Relaxed structures: Cmc21 Si2N2O(110) on Pca21 ZrO2(100)

1 cell of Si2N2O(110) on 1 of ZrO2(100), with [001] along [010]; the film is strained by +4.4% and −2.5% in the plane and +0.1% along its normal. The learned potential PET-MAD placed the film on the substrate, for up to three pairs of terminations. DFT then relaxed up to 6 Å on each side of the interface, with the rest of the substrate held and the rest of the film rigid, and the same atoms of each slab alone.

The strained slab of Cmc21 Si2N2O(110) alone (16 N, 8 O and 16 Si atoms), relaxed in r2SCAN+rVV10:
40
Lattice="5.0641 0 0 0 5.0854 0 0 0 30.24" pbc="T T F"
N 0.578 3.046 6.592
Si 2.095 3.38 6.973
O 2.671 4.86 7.075
N 3.127 2.26 7.666
Si 4.854 2.479 7.938
Si 2.297 0.863 8.258
N 0.584 1.022 8.534
O 4.962 3.52 9.211
N 3.103 0.389 9.712
Si 4.819 5.07 9.658
N 0.576 0.146 11.177
Si 2.285 0.511 11.241
O 2.508 2.015 11.792
N 3.114 4.54 12.334
Si 4.821 4.765 12.633
Si 2.291 3.144 12.932
N 0.584 3.37 13.234
O 5.039 0.807 13.774
Si 4.82 2.312 14.326
N 3.107 2.673 14.39
N 0.575 2.421 15.85
Si 2.289 2.783 15.913
O 2.508 4.286 16.466
N 3.114 1.726 17.008
Si 4.821 1.951 17.307
Si 2.291 0.329 17.606
N 0.584 0.556 17.908
O 5.039 3.078 18.448
Si 4.818 4.584 18.998
N 3.109 4.944 19.059
N 0.572 4.709 20.523
Si 2.287 0.021 20.576
O 2.437 1.569 21.022
N 3.117 4.07 21.696
Si 4.83 4.233 21.977
Si 2.321 2.615 22.291
N 0.596 2.833 22.557
O 0.137 0.238 23.16
Si 4.627 1.72 23.256
N 3.11 2.054 23.642
